Relaxed structures from a DFT study of Ru on Mo's site at the 1/2⟨111⟩ 71° mixed dislocation in Mo (Im-3m)

They can include metastable forms and reference structures, such as a clean host or a free molecule. Learned potentials proposed many of the starting structures, and made any amorphous part.

The defect in the dipole's cell (Mo608Ru), relaxed in PBEsol with the first 417 atoms held:
609
Lattice="37.2058 0 -0.4518 1.2365 31.0146 0.4354 0 0 8.1315" pbc="T T T"
Mo 36.503 13.11 -0.17
Mo 25.064 1.937 -0.149
Mo 32.927 1.933 -0.083
Mo 28.993 4.07 -0.117
Mo 36.82 4.25 -0.085
Mo 21.181 4.267 -0.144
Mo 25.13 6.333 -0.12
Mo 32.86 6.316 -0.112
Mo 17.371 6.608 -0.111
Mo 28.992 8.49 -0.117
Mo 36.648 8.634 -0.127
Mo 21.357 8.67 -0.1
Mo 32.789 10.741 -0.128
Mo 25.204 10.775 -0.101
Mo 13.905 9.036 0.001
Mo 17.725 11.089 -0.047
Mo 14.124 13.567 0.037
Mo 17.855 15.637 0.018
Mo 10.41 11.468 0.111
Mo 10.399 15.875 0.106
Mo 6.924 9.01 0.228
Mo 6.688 13.537 0.182
Mo 2.95 15.581 0.2
Mo 3.434 6.584 0.337
Mo 3.089 11.046 0.273
Mo 3.693 2.279 0.429
Mo 7.634 4.643 0.438
Mo 38.205 30.953 0.424
Mo 7.77 0.3 0.521
Mo 15.705 0.194 0.643
Mo 11.747 2.535 0.604
Mo 19.779 2.158 0.719
Mo 15.888 4.507 0.737
Mo 11.963 6.821 0.708
Mo 27.685 1.873 0.775
Mo 35.569 2.031 0.842
Mo 31.592 4.093 0.797
Mo 23.794 4.17 0.767
Mo 27.705 6.286 0.785
Mo 35.445 6.386 0.794
Mo 19.969 6.503 0.786
Mo 31.546 8.502 0.784
Mo 23.896 8.584 0.795
Mo 16.336 8.886 0.841
Mo 27.727 10.72 0.792
Mo 35.31 10.815 0.764
Mo 20.198 10.967 0.831
Mo 16.582 13.432 0.902
Mo 5.072 28.987 0.946
Mo 9.275 9.206 1.041
Mo 12.848 11.391 0.952
Mo 9.16 13.642 1.036
Mo 12.898 15.846 0.98
Mo 9.136 18.08 1.014
Mo 5.331 20.204 1.024
Mo 12.914 20.298 0.997
Mo 1.457 22.284 1.022
Mo 9.094 22.517 1.004
Mo 5.196 24.632 0.994
Mo 12.935 24.733 1.003
Mo 1.182 26.657 0.961
Mo 16.847 26.849 1.021
Mo 9.049 26.926 0.991
Mo 12.955 29.146 1.013
Mo 5.542 11.198 1.137
Mo 5.418 15.718 1.07
Mo 1.664 17.777 1.082
Mo 6.079 6.699 1.244
Mo 1.978 8.735 1.219
Mo 1.771 13.242 1.159
Mo 2.253 4.361 1.279
Mo 2.436 0.066 1.365
Mo 6.379 2.417 1.367
Mo 36.948 28.74 1.36
Mo 10.411 0.344 1.469
Mo 10.405 4.759 1.465
Mo 37.551 19.973 1.516
Mo 18.37 0.067 1.57
Mo 22.428 2.039 1.639
Mo 14.434 2.425 1.569
Mo 37.691 15.438 1.589
Mo 30.302 1.872 1.702
Mo 26.396 4.1 1.68
Mo 34.199 4.157 1.712
Mo 18.549 4.379 1.656
Mo 30.28 6.28 1.691
Mo 22.553 6.41 1.687
Mo 14.726 6.717 1.691
Mo 26.442 8.519 1.693
Mo 34.1 8.553 1.686
Mo 18.83 8.77 1.719
Mo 30.258 10.707 1.687
Mo 22.694 10.862 1.719
Mo 34.012 13.005 1.66
Mo 15.277 11.234 1.798
Mo 19.039 13.299 1.776
Mo 11.562 9.219 1.891
Mo 11.65 13.653 1.893
Mo 7.902 15.827 1.942
Mo 15.384 15.757 1.855
Mo 11.649 18.09 1.903
Mo 15.437 20.244 1.889
Mo 7.852 20.278 1.916
Mo 3.993 22.384 1.915
Mo 11.648 22.529 1.905
Mo 7.78 24.703 1.9
Mo 15.511 24.686 1.909
Mo 3.821 26.769 1.873
Mo 11.648 26.949 1.905
Mo 7.714 29.086 1.871
Mo 15.577 29.082 1.937
Mo 7.973 11.368 1.982
Mo 4.231 13.387 2.03
Mo 4.138 17.908 1.959
Mo 0.83 6.478 2.149
Mo 4.482 8.855 2.097
Mo 0.609 10.919 2.105
Mo 1.02 2.149 2.216
Mo 4.919 4.491 2.198
Mo 8.834 6.815 2.218
Mo 35.532 30.827 2.206
Mo 5.109 0.192 2.293
Mo 9.07 2.532 2.331
Mo 13.05 0.301 2.416
Mo 17.114 2.289 2.507
Mo 13.177 4.653 2.495
Mo 36.503 13.11 2.54
Mo 25.064 1.937 2.562
Mo 32.927 1.933 2.628
Mo 28.993 4.07 2.593
Mo 36.82 4.25 2.625
Mo 21.181 4.267 2.567
Mo 25.13 6.333 2.59
Mo 32.86 6.316 2.599
Mo 17.371 6.608 2.6
Mo 28.992 8.49 2.594
Mo 36.648 8.634 2.584
Mo 21.357 8.67 2.61
Mo 32.789 10.741 2.583
Mo 25.204 10.775 2.61
Mo 13.905 9.036 2.712
Mo 17.725 11.089 2.663
Mo 14.124 13.567 2.748
Mo 17.855 15.637 2.729
Mo 2.414 28.87 2.735
Mo 10.41 11.467 2.822
Mo 10.399 15.875 2.816
Mo 6.629 18.014 2.839
Mo 14.158 18.044 2.789
Mo 2.826 20.1 2.846
Mo 10.383 20.311 2.812
Mo 6.541 22.465 2.813
Mo 14.199 22.5 2.805
Mo 2.604 24.541 2.802
Mo 10.36 24.739 2.807
Mo 6.441 26.862 2.786
Mo 14.244 26.919 2.819
Mo 10.339 29.147 2.796
Mo 6.924 9.01 2.939
Mo 6.688 13.537 2.893
Mo 2.95 15.581 2.911
Mo 18.212 28.98 2.86
Mo 3.434 6.584 3.047
Mo 3.089 11.046 2.983
Mo 3.693 2.279 3.139
Mo 7.634 4.643 3.148
Mo 38.205 30.953 3.135
Mo 7.77 0.3 3.232
Mo 11.747 2.535 3.315
Mo 15.705 0.194 3.353
Mo 19.779 2.158 3.43
Mo 15.888 4.507 3.448
Mo 11.963 6.821 3.419
Mo 27.685 1.873 3.485
Mo 31.592 4.093 3.508
Mo 23.794 4.17 3.477
Mo 27.705 6.286 3.495
Mo 35.445 6.386 3.505
Mo 19.969 6.503 3.497
Mo 31.546 8.502 3.495
Mo 23.896 8.584 3.505
Mo 27.727 10.72 3.502
Mo 35.31 10.815 3.475
Mo 20.198 10.967 3.542
Mo 35.569 2.031 3.553
Mo 16.336 8.886 3.552
Mo 16.582 13.432 3.612
Mo 12.848 11.391 3.662
Mo 9.16 13.642 3.746
Mo 12.898 15.846 3.691
Mo 9.136 18.08 3.725
Mo 5.331 20.204 3.735
Mo 12.914 20.298 3.707
Mo 1.457 22.284 3.732
Mo 9.094 22.517 3.714
Mo 5.196 24.632 3.704
Mo 12.935 24.733 3.714
Mo 1.182 26.657 3.671
Mo 16.847 26.849 3.732
Mo 9.049 26.926 3.701
Mo 5.072 28.987 3.657
Mo 12.955 29.146 3.724
Mo 9.274 9.205 3.752
Mo 5.542 11.198 3.848
Mo 5.418 15.718 3.78
Mo 1.664 17.777 3.792
Mo 1.978 8.735 3.929
Mo 1.771 13.242 3.869
Mo 2.253 4.361 3.99
Mo 6.079 6.699 3.954
Mo 2.436 0.066 4.075
Mo 6.379 2.417 4.078
Mo 36.948 28.74 4.071
Mo 10.411 0.344 4.179
Mo 10.405 4.759 4.176
Mo 37.551 19.973 4.227
Mo 18.37 0.067 4.28
Mo 22.428 2.039 4.349
Mo 14.434 2.425 4.279
Mo 37.691 15.438 4.299
Mo 30.302 1.872 4.413
Mo 26.396 4.1 4.39
Mo 34.199 4.157 4.423
Mo 18.549 4.379 4.367
Mo 30.28 6.28 4.402
Mo 22.553 6.41 4.398
Mo 14.726 6.717 4.402
Mo 26.442 8.519 4.404
Mo 34.1 8.553 4.396
Mo 18.83 8.77 4.429
Mo 30.258 10.707 4.397
Mo 22.694 10.862 4.429
Mo 34.012 13.005 4.37
Mo 15.277 11.234 4.509
Mo 19.039 13.299 4.487
Mo 11.562 9.219 4.602
Mo 11.65 13.653 4.603
Mo 15.384 15.757 4.565
Mo 11.649 18.09 4.613
Mo 15.437 20.244 4.6
Mo 7.852 20.278 4.627
Mo 3.993 22.384 4.626
Mo 11.648 22.529 4.616
Mo 7.78 24.703 4.61
Mo 15.511 24.686 4.619
Mo 3.821 26.769 4.584
Mo 11.648 26.949 4.616
Mo 7.714 29.086 4.581
Mo 15.577 29.082 4.647
Mo 7.973 11.368 4.693
Mo 4.231 13.387 4.741
Mo 7.902 15.827 4.653
Mo 4.138 17.908 4.669
Mo 4.482 8.855 4.808
Mo 0.609 10.919 4.816
Mo 1.02 2.149 4.926
Mo 4.919 4.491 4.909
Mo 0.83 6.478 4.86
Mo 8.834 6.815 4.928
Mo 35.532 30.827 4.917
Mo 5.109 0.192 5.004
Mo 9.07 2.532 5.041
Mo 13.05 0.301 5.126
Mo 17.114 2.289 5.218
Mo 13.177 4.653 5.205
Mo 25.064 1.937 5.272
Mo 32.927 1.933 5.338
Mo 28.993 4.07 5.304
Mo 36.82 4.25 5.336
Mo 21.181 4.267 5.277
Mo 25.13 6.333 5.301
Mo 32.86 6.316 5.309
Mo 17.371 6.608 5.31
Mo 28.992 8.49 5.304
Mo 36.648 8.634 5.294
Mo 21.357 8.67 5.321
Mo 32.788 10.741 5.293
Mo 25.204 10.775 5.32
Mo 36.503 13.11 5.251
Mo 13.905 9.036 5.422
Mo 17.725 11.089 5.374
Mo 17.855 15.637 5.439
Mo 2.414 28.87 5.445
Mo 10.41 11.467 5.532
Mo 14.124 13.567 5.459
Mo 10.399 15.875 5.527
Mo 14.158 18.044 5.5
Mo 10.383 20.311 5.522
Mo 6.541 22.465 5.524
Mo 14.199 22.5 5.516
Mo 2.604 24.541 5.512
Mo 10.36 24.739 5.518
Mo 6.441 26.862 5.497
Mo 14.244 26.919 5.529
Mo 10.339 29.147 5.507
Mo 6.924 9.01 5.649
Mo 6.688 13.537 5.603
Mo 2.95 15.581 5.621
Mo 6.629 18.014 5.55
Mo 2.826 20.1 5.556
Mo 18.212 28.98 5.57
Mo 3.089 11.046 5.694
Mo 3.693 2.279 5.85
Mo 3.434 6.584 5.758
Mo 38.205 30.953 5.845
Mo 7.77 0.3 5.942
Mo 7.634 4.642 5.859
Mo 11.747 2.535 6.025
Mo 15.705 0.194 6.064
Mo 19.779 2.158 6.14
Mo 11.963 6.821 6.129
Mo 27.685 1.873 6.196
Mo 31.592 4.093 6.218
Mo 23.794 4.17 6.188
Mo 15.888 4.507 6.158
Mo 27.705 6.286 6.206
Mo 35.445 6.386 6.215
Mo 19.969 6.503 6.207
Mo 31.546 8.502 6.205
Mo 23.896 8.584 6.216
Mo 27.727 10.72 6.213
Mo 35.31 10.815 6.185
Mo 35.569 2.031 6.263
Mo 16.336 8.886 6.262
Mo 20.198 10.967 6.252
Mo 16.582 13.432 6.323
Mo 12.848 11.39 6.373
Mo 12.898 15.846 6.401
Mo 9.136 18.08 6.435
Mo 5.331 20.204 6.445
Mo 12.914 20.298 6.418
Mo 1.457 22.284 6.443
Mo 9.094 22.517 6.425
Mo 5.196 24.632 6.415
Mo 12.935 24.733 6.424
Mo 1.182 26.657 6.382
Mo 16.847 26.849 6.442
Mo 9.049 26.926 6.412
Mo 5.072 28.987 6.367
Mo 12.955 29.146 6.434
Mo 9.274 9.206 6.463
Mo 9.16 13.642 6.457
Mo 5.418 15.718 6.491
Mo 1.664 17.777 6.503
Mo 1.978 8.735 6.64
Mo 5.542 11.198 6.558
Mo 1.771 13.242 6.58
Mo 2.253 4.361 6.7
Mo 6.079 6.699 6.665
Mo 2.436 0.066 6.786
Mo 6.379 2.417 6.789
Mo 36.948 28.74 6.781
Mo 10.411 0.344 6.89
Mo 10.405 4.758 6.887
Mo 37.551 19.973 6.937
Mo 18.37 0.067 6.991
Mo 14.434 2.425 6.99
Mo 37.691 15.438 7.009
Mo 30.302 1.872 7.124
Mo 22.428 2.039 7.06
Mo 26.396 4.1 7.101
Mo 34.199 4.157 7.134
Mo 18.549 4.379 7.078
Mo 30.28 6.28 7.113
Mo 22.553 6.41 7.109
Mo 14.726 6.717 7.113
Mo 26.442 8.519 7.115
Mo 34.1 8.553 7.107
Mo 18.83 8.77 7.14
Mo 30.258 10.707 7.108
Mo 22.694 10.862 7.14
Mo 34.012 13.005 7.081
Mo 15.277 11.234 7.22
Mo 19.039 13.299 7.198
Mo 11.562 9.219 7.313
Mo 11.65 13.653 7.314
Mo 15.384 15.757 7.276
Mo 11.649 18.09 7.324
Mo 15.437 20.244 7.311
Mo 7.852 20.278 7.338
Mo 3.993 22.384 7.337
Mo 11.648 22.529 7.327
Mo 7.78 24.703 7.321
Mo 15.511 24.686 7.33
Mo 3.821 26.769 7.295
Mo 11.648 26.949 7.327
Mo 7.714 29.086 7.292
Mo 7.973 11.368 7.404
Mo 7.902 15.827 7.364
Mo 4.138 17.908 7.38
Mo 15.577 29.082 7.358
Mo 4.482 8.855 7.519
Mo 0.609 10.919 7.527
Mo 4.231 13.387 7.452
Mo 1.02 2.149 7.637
Mo 4.919 4.491 7.62
Mo 0.83 6.478 7.571
Mo 8.834 6.815 7.639
Mo 35.532 30.827 7.627
Mo 5.109 0.192 7.715
Mo 13.05 0.301 7.837
Mo 9.07 2.532 7.752
Mo 17.114 2.289 7.929
Mo 13.177 4.653 7.916
Mo 14.158 18.044 8.211
Mo 10.383 20.311 8.233
Mo 6.541 22.465 8.235
Mo 14.199 22.5 8.227
Mo 2.604 24.541 8.223
Mo 10.36 24.739 8.229
Mo 6.441 26.862 8.208
Mo 14.244 26.919 8.24
Mo 2.414 28.87 8.156
Mo 10.339 29.147 8.218
Mo 6.629 18.014 8.261
Mo 2.826 20.1 8.267
Mo 18.212 28.98 8.281
Mo 32.738 15.201 -0.158
Mo 28.993 12.929 -0.117
Mo 21.505 13.172 -0.058
Mo 25.255 15.252 -0.074
Mo 21.596 17.716 0.004
Mo 21.809 22.246 0.06
Mo 26.026 24.272 0.126
Mo 22.113 26.628 0.134
Mo 26.221 28.577 0.235
Mo 22.279 30.944 0.222
Mo 30.231 30.68 0.327
Mo 30.286 26.296 0.358
Mo 34.271 28.608 0.428
Mo 35.084 19.833 0.647
Mo 34.574 24.321 0.551
Mo 35.22 15.307 0.716
Mo 31.475 17.39 0.743
Mo 31.295 21.85 0.736
Mo 31.506 12.941 0.773
Mo 23.986 13.057 0.823
Mo 27.742 15.167 0.801
Mo 27.772 19.621 0.809
Mo 20.317 15.506 0.891
Mo 24.045 17.561 0.879
Mo 24.318 22.115 0.904
Mo 16.653 17.957 0.961
Mo 20.439 20.051 0.95
Mo 16.746 22.437 0.992
Mo 20.684 24.515 0.997
Mo 24.787 26.484 1.065
Mo 20.871 28.855 1.071
Mo 28.833 24.229 1.18
Mo 28.906 28.485 1.206
Mo 24.941 30.816 1.151
Mo 32.876 30.726 1.273
Mo 33.028 26.388 1.364
Mo 33.675 22.025 1.549
Mo 37.209 24.432 1.452
Mo 33.945 17.496 1.6
Mo 26.483 12.972 1.706
Mo 30.243 15.148 1.676
Mo 26.509 17.441 1.733
Mo 30.208 19.57 1.659
Mo 22.782 15.375 1.763
Mo 19.132 17.844 1.84
Mo 22.908 19.921 1.821
Mo 26.714 21.965 1.753
Mo 19.285 22.352 1.884
Mo 23.301 24.399 1.893
Mo 19.469 26.752 1.931
Mo 27.507 26.353 2.047
Mo 23.546 28.71 2.001
Mo 27.592 30.713 2.093
Mo 31.587 28.504 2.183
Mo 31.839 24.209 2.312
Mo 35.73 26.53 2.305
Mo 36.149 22.164 2.4
Mo 36.405 17.638 2.467
Mo 32.645 19.675 2.507
Mo 28.993 12.929 2.594
Mo 25.254 15.25 2.638
Mo 32.738 15.201 2.552
Mo 28.987 17.367 2.591
Mo 29.026 21.785 2.605
Mo 21.504 13.171 2.653
Mo 21.594 17.713 2.716
Mo 25.346 19.759 2.676
Mo 17.947 20.159 2.777
Mo 21.817 22.247 2.764
Mo 25.967 24.281 2.83
Mo 18.093 24.612 2.809
Mo 22.112 26.631 2.844
Mo 26.221 28.577 2.946
Mo 22.28 30.943 2.932
Mo 30.232 30.68 3.038
Mo 30.277 26.284 3.071
Mo 34.27 28.608 3.138
Mo 34.576 24.321 3.261
Mo 35.22 15.307 3.426
Mo 35.084 19.832 3.356
Mo 31.506 12.942 3.483
Mo 23.986 13.059 3.533
Mo 27.743 15.167 3.509
Mo 31.475 17.387 3.452
Mo 27.771 19.608 3.524
Mo 31.317 21.843 3.463
Mo 20.318 15.507 3.601
Mo 24.053 17.577 3.588
Mo 24.297 22.115 3.634
Mo 16.653 17.957 3.671
Mo 20.438 20.051 3.659
Mo 16.747 22.437 3.703
Mo 20.682 24.516 3.707
Mo 24.794 26.476 3.784
Mo 20.872 28.855 3.782
Mo 28.789 24.201 3.876
Mo 28.907 28.484 3.918
Mo 24.942 30.815 3.862
Mo 32.875 30.726 3.984
Mo 33.029 26.39 4.074
Mo 37.21 24.432 4.163
Mo 33.945 17.497 4.311
Mo 33.689 22.022 4.262
Mo 26.484 12.971 4.417
Mo 30.243 15.148 4.387
Mo 26.512 17.435 4.448
Mo 30.21 19.562 4.377
Mo 26.69 21.924 4.444
Mo 22.781 15.374 4.475
Mo 22.905 19.919 4.533
Mo 19.132 17.844 4.55
Mo 19.288 22.352 4.594
Mo 23.294 24.407 4.604
Mo 19.469 26.751 4.642
Mo 23.547 28.71 4.713
Mo 27.499 26.336 4.754
Mo 27.592 30.713 4.803
Mo 31.587 28.503 4.893
Mo 31.846 24.214 5.02
Mo 35.73 26.53 5.016
Mo 36.148 22.163 5.111
Mo 36.405 17.638 5.178
Mo 32.645 19.671 5.22
Mo 28.994 12.928 5.304
Mo 32.739 15.2 5.263
Mo 25.254 15.253 5.347
Mo 28.994 17.354 5.303
Mo 28.995 21.775 5.325
Mo 21.504 13.171 5.363
Mo 21.596 17.715 5.426
Mo 25.347 19.764 5.398
Mo 17.946 20.159 5.488
Mo 21.8 22.247 5.477
Mo 18.092 24.612 5.52
Mo 25.978 24.231 5.56
Mo 22.112 26.629 5.556
Mo 22.278 30.945 5.642
Mo 26.224 28.573 5.66
Mo 30.231 30.679 5.749
Mo 30.277 26.283 5.774
Mo 34.271 28.609 5.848
Mo 34.574 24.321 5.972
Mo 35.22 15.307 6.137
Mo 35.085 19.831 6.067
Mo 31.506 12.942 6.194
Mo 23.986 13.058 6.244
Mo 27.743 15.166 6.221
Mo 31.476 17.389 6.165
Mo 27.78 19.586 6.231
Mo 31.305 21.844 6.165
Mo 20.317 15.507 6.312
Mo 24.052 17.574 6.298
Mo 24.265 22.126 6.333
Mo 16.653 17.957 6.382
Mo 20.437 20.05 6.371
Mo 16.747 22.437 6.413
Mo 20.683 24.516 6.419
Mo 24.795 26.47 6.494
Mo 20.872 28.855 6.492
Mo 28.851 24.223 6.583
Mo 28.903 28.483 6.626
Mo 24.941 30.816 6.572
Mo 32.876 30.725 6.695
Mo 33.03 26.39 6.785
Mo 37.21 24.431 6.874
Mo 33.945 17.497 7.022
Mo 33.682 22.024 6.972
Mo 26.484 12.972 7.127
Mo 30.243 15.147 7.098
Mo 30.201 19.574 7.09
Ru 26.656 21.878 7.133
Mo 22.78 15.371 7.184
Mo 26.51 17.437 7.159
Mo 22.907 19.921 7.243
Mo 19.131 17.844 7.261
Mo 19.285 22.352 7.306
Mo 23.3 24.394 7.317
Mo 19.468 26.752 7.352
Mo 23.543 28.715 7.42
Mo 27.504 26.336 7.467
Mo 27.592 30.715 7.513
Mo 31.587 28.503 7.602
Mo 31.836 24.215 7.731
Mo 35.73 26.53 7.726
Mo 36.145 22.164 7.822
Mo 36.405 17.638 7.888
Mo 32.645 19.674 7.928
Mo 28.988 17.363 8.015
Mo 28.981 21.839 8.013
Mo 25.342 19.761 8.106
Mo 17.947 20.159 8.199
Mo 18.094 24.612 8.231
